Relaxed structures: F-43m BN(110) on P63mc AlN(11-20)

6 cells of BN(110) on 2 of AlN(11-20), with [1-10] along [0001]; the film is strained by −0.8% and −2.6% in the plane and +0.3% along its normal. The learned potential PET-MAD placed the film on the substrate, for up to three pairs of terminations. DFT then relaxed up to 6 Å on each side of the interface, with the rest of the substrate held and the rest of the film rigid, and the same atoms of each slab alone.

The interface (48 Al, 66 B and 114 N atoms), relaxed in r2SCAN+rVV10:
228
Lattice="4.9718 0 0 0 10.7442 0 0 0 44.8" pbc="T T F"
N 3.107 0.896 6.621
N 0.623 4.478 6.622
N 3.107 6.269 6.621
N 0.623 9.85 6.622
Al 4.869 0.734 6.792
Al 2.385 4.64 6.789
Al 4.869 6.106 6.792
Al 2.385 10.012 6.789
N 0.591 1.79 8.141
Al 2.488 1.804 8.104
Al 0.001 3.568 8.103
N 3.077 3.582 8.139
N 0.591 7.162 8.141
Al 2.488 7.176 8.104
Al 0.001 8.94 8.103
N 3.077 8.954 8.139
N 3.063 0.905 9.697
Al 4.963 0.891 9.716
N 0.577 4.468 9.696
Al 2.478 4.482 9.715
N 3.063 6.277 9.697
Al 4.963 6.263 9.716
N 0.577 9.84 9.696
Al 2.478 9.854 9.715
N 0.582 1.79 11.249
N 3.068 3.582 11.248
N 0.582 7.162 11.249
N 3.068 8.954 11.248
Al 2.478 1.794 11.251
Al 4.963 3.579 11.251
Al 2.478 7.166 11.251
Al 4.963 8.951 11.251
N 3.066 0.895 12.798
Al 4.963 0.895 12.798
N 0.58 4.477 12.798
Al 2.478 4.477 12.798
N 3.066 6.267 12.798
Al 4.963 6.267 12.798
N 0.58 9.849 12.798
Al 2.478 9.849 12.798
N 0.58 1.791 14.348
Al 2.478 1.791 14.348
N 3.066 3.581 14.348
Al 4.963 3.581 14.348
N 0.58 7.163 14.348
Al 2.478 7.163 14.348
N 3.066 8.954 14.348
Al 4.963 8.954 14.348
N 3.066 0.895 15.899
Al 4.963 0.895 15.899
N 0.58 4.477 15.899
Al 2.478 4.477 15.899
N 3.066 6.267 15.899
Al 4.963 6.267 15.899
N 0.58 9.849 15.899
Al 2.478 9.849 15.899
N 0.58 1.791 17.45
Al 2.478 1.791 17.45
N 3.066 3.581 17.45
Al 4.963 3.581 17.45
N 0.58 7.163 17.45
Al 2.478 7.163 17.45
N 3.066 8.954 17.45
Al 4.963 8.954 17.45
Al 0.001 0.913 19.045
N 3.065 0.904 19.036
N 0.584 4.477 18.984
Al 2.476 4.475 18.988
N 3.062 6.26 19.003
Al 4.952 6.264 18.962
Al 2.482 9.847 19.019
N 0.583 9.868 18.995
N 0.573 7.183 20.438
N 3.081 3.581 20.526
Al 4.97 3.597 20.523
Al 0.005 8.979 20.548
N 0.582 1.822 20.64
Al 2.488 1.786 20.611
Al 2.455 7.146 20.563
N 3.067 8.933 20.59
N 0.629 4.56 22.039
Al 4.958 6.336 22.009
Al 2.5 4.456 22.07
Al 2.45 9.829 22.129
N 0.588 9.985 22.056
N 3.082 0.835 22.165
N 3.082 6.238 22.164
Al 4.965 0.98 22.267
N 0.642 7.418 23.223
N 3.198 3.296 23.387
Al 0.038 3.652 23.477
Al 4.888 9.009 23.48
Al 2.356 7.326 23.567
N 3.051 9.011 23.745
Al 2.448 1.475 23.768
N 0.707 1.997 23.855
B 3.182 3.534 24.809
N 4.672 10.307 24.966
B 3.303 9.746 25.15
N 2.162 0.014 25.348
B 0.757 2.678 25.34
N 4.53 3.719 25.381
N 1.968 3.621 25.487
N 2.104 6.94 25.46
N 4.555 6.998 25.552
B 0.894 9.992 25.565
B 0.821 6.31 25.743
B 3.349 6.309 25.81
B 2.143 0.857 26.679
N 0.834 1.73 26.66
B 4.562 4.408 26.739
B 2.109 8.026 26.723
B 4.57 8.033 26.7
N 0.875 8.913 26.691
N 3.328 8.884 26.652
N 3.351 1.682 26.768
B 2.055 4.377 26.769
N 0.831 5.298 26.805
N 3.313 5.265 26.808
B 4.563 0.975 26.894
B 0.848 2.623 28.008
B 3.33 2.604 27.985
N 2.082 3.502 28.035
N 4.575 3.507 28.013
N 2.088 7.112 28.024
N 4.574 7.123 28.041
B 0.868 9.786 28.022
B 3.324 9.787 27.969
N 2.088 10.677 28.004
N 4.591 10.662 27.991
B 0.836 6.22 28.061
B 3.333 6.215 28.067
B 2.088 0.828 29.3
B 4.574 0.828 29.3
N 0.845 1.727 29.3
N 3.331 1.727 29.3
B 2.088 4.41 29.3
B 4.574 4.41 29.3
N 0.845 5.309 29.3
N 3.331 5.309 29.3
B 2.088 7.991 29.3
B 4.574 7.991 29.3
N 0.845 8.89 29.3
N 3.331 8.89 29.3
B 0.846 2.619 30.58
B 3.332 2.619 30.58
N 2.088 3.518 30.58
N 4.574 3.518 30.58
B 0.846 6.2 30.58
B 3.332 6.2 30.58
N 2.088 7.099 30.58
N 4.574 7.099 30.58
B 0.846 9.782 30.58
B 3.332 9.782 30.58
N 2.088 10.681 30.58
N 4.574 10.681 30.58
B 2.088 0.828 31.859
B 4.574 0.828 31.859
N 0.845 1.727 31.86
N 3.331 1.727 31.86
B 2.088 4.41 31.859
B 4.574 4.41 31.859
N 0.845 5.309 31.86
N 3.331 5.309 31.86
B 2.088 7.991 31.859
B 4.574 7.991 31.859
N 0.845 8.89 31.86
N 3.331 8.89 31.86
B 0.846 2.619 33.139
B 3.332 2.619 33.139
N 2.088 3.518 33.139
N 4.574 3.518 33.139
B 0.846 6.2 33.139
B 3.332 6.2 33.139
N 2.088 7.099 33.139
N 4.574 7.099 33.139
B 0.846 9.782 33.139
B 3.332 9.782 33.139
N 2.088 10.681 33.139
N 4.574 10.681 33.139
B 2.088 0.828 34.419
B 4.574 0.828 34.419
N 0.845 1.727 34.419
N 3.331 1.727 34.419
B 2.088 4.41 34.419
B 4.574 4.41 34.419
N 0.845 5.309 34.419
N 3.331 5.309 34.419
B 2.088 7.991 34.419
B 4.574 7.991 34.419
N 0.845 8.89 34.419
N 3.331 8.89 34.419
B 0.846 2.622 35.674
B 3.332 2.622 35.674
N 2.088 3.519 35.692
N 4.574 3.519 35.692
B 0.846 6.204 35.674
B 3.332 6.204 35.674
N 2.088 7.101 35.692
N 4.574 7.101 35.692
B 0.846 9.785 35.674
B 3.332 9.785 35.674
N 2.088 10.682 35.692
N 4.574 10.682 35.692
B 2.088 0.833 37.014
B 4.574 0.833 37.014
N 0.845 1.71 36.995
N 3.33 1.71 36.995
B 2.088 4.414 37.014
B 4.574 4.414 37.014
N 0.845 5.292 36.995
N 3.33 5.292 36.995
B 2.088 7.995 37.014
B 4.574 7.995 37.014
N 0.845 8.873 36.995
N 3.33 8.873 36.995
B 0.845 2.808 38.032
B 3.331 2.808 38.032
B 0.845 6.39 38.032
B 3.331 6.39 38.032
B 0.845 9.971 38.032
B 3.331 9.971 38.032
N 2.088 3.476 38.262
N 4.574 3.476 38.262
N 2.088 7.057 38.262
N 4.574 7.057 38.262
N 2.088 10.639 38.262
N 4.574 10.639 38.262

The strained slab of F-43m BN(110) alone (66 B and 66 N atoms), relaxed in r2SCAN+rVV10:
132
Lattice="4.9718 0 0 0 10.7442 0 0 0 25.92" pbc="T T F"
N 1.951 3.369 6.557
N 4.437 3.369 6.558
N 1.952 6.95 6.556
N 4.437 6.95 6.557
N 1.951 10.532 6.556
N 4.437 10.532 6.557
B 0.708 2.693 6.778
B 3.194 2.693 6.777
B 0.709 6.275 6.777
B 3.195 6.275 6.777
B 0.709 9.856 6.776
B 3.194 9.856 6.777
B 1.951 0.732 7.793
B 4.438 0.732 7.794
N 0.709 1.607 7.822
N 3.194 1.607 7.821
B 1.951 4.314 7.794
B 4.438 4.314 7.794
N 0.709 5.189 7.821
N 3.194 5.189 7.821
B 1.952 7.895 7.793
B 4.438 7.895 7.793
N 0.709 8.771 7.821
N 3.195 8.771 7.821
B 0.708 2.519 9.14
B 3.195 2.519 9.139
N 1.952 3.414 9.127
N 4.437 3.414 9.128
B 0.709 6.101 9.139
B 3.195 6.1 9.139
N 1.952 6.996 9.127
N 4.438 6.996 9.127
B 0.709 9.681 9.139
B 3.195 9.682 9.139
N 1.952 10.577 9.127
N 4.438 10.576 9.127
B 1.952 0.72 10.403
B 4.438 0.72 10.403
N 0.709 1.619 10.403
N 3.195 1.619 10.403
B 1.952 4.301 10.403
B 4.438 4.301 10.403
N 0.709 5.2 10.403
N 3.195 5.2 10.403
B 1.952 7.883 10.403
B 4.438 7.883 10.403
N 0.709 8.782 10.403
N 3.195 8.782 10.403
B 0.709 2.511 11.683
B 3.195 2.511 11.683
N 1.952 3.41 11.683
N 4.438 3.41 11.683
B 0.709 6.092 11.683
B 3.195 6.092 11.683
N 1.952 6.991 11.683
N 4.438 6.991 11.683
B 0.709 9.674 11.683
B 3.195 9.674 11.683
N 1.952 10.573 11.683
N 4.438 10.573 11.683
B 1.952 0.72 12.962
B 4.438 0.72 12.962
N 0.709 1.619 12.963
N 3.195 1.619 12.963
B 1.952 4.301 12.962
B 4.438 4.301 12.962
N 0.709 5.2 12.963
N 3.195 5.2 12.963
B 1.952 7.883 12.962
B 4.438 7.883 12.962
N 0.709 8.782 12.963
N 3.195 8.782 12.963
B 0.709 2.511 14.242
B 3.195 2.511 14.242
N 1.952 3.41 14.242
N 4.438 3.41 14.242
B 0.709 6.092 14.242
B 3.195 6.092 14.242
N 1.952 6.991 14.242
N 4.438 6.991 14.242
B 0.709 9.674 14.242
B 3.195 9.674 14.242
N 1.952 10.573 14.242
N 4.438 10.573 14.242
B 1.952 0.72 15.522
B 4.438 0.72 15.522
N 0.709 1.619 15.522
N 3.195 1.619 15.522
B 1.952 4.301 15.522
B 4.438 4.301 15.522
N 0.709 5.2 15.522
N 3.195 5.2 15.522
B 1.952 7.883 15.522
B 4.438 7.883 15.522
N 0.709 8.782 15.522
N 3.195 8.782 15.522
B 0.709 2.514 16.777
B 3.195 2.514 16.777
N 1.951 3.411 16.795
N 4.437 3.411 16.795
B 0.709 6.095 16.777
B 3.195 6.095 16.777
N 1.951 6.993 16.795
N 4.437 6.993 16.795
B 0.709 9.677 16.777
B 3.195 9.677 16.777
N 1.951 10.574 16.795
N 4.437 10.574 16.795
B 1.952 0.725 18.117
B 4.438 0.725 18.117
N 0.708 1.602 18.098
N 3.194 1.602 18.098
B 1.952 4.306 18.117
B 4.438 4.306 18.117
N 0.708 5.184 18.098
N 3.194 5.184 18.098
B 1.952 7.887 18.117
B 4.438 7.887 18.117
N 0.708 8.765 18.098
N 3.194 8.765 18.098
B 0.709 2.7 19.135
B 3.195 2.7 19.135
B 0.709 6.282 19.135
B 3.195 6.282 19.135
B 0.709 9.863 19.135
B 3.195 9.863 19.135
N 1.952 3.368 19.365
N 4.438 3.368 19.365
N 1.952 6.949 19.365
N 4.438 6.949 19.365
N 1.952 10.531 19.365
N 4.438 10.531 19.365
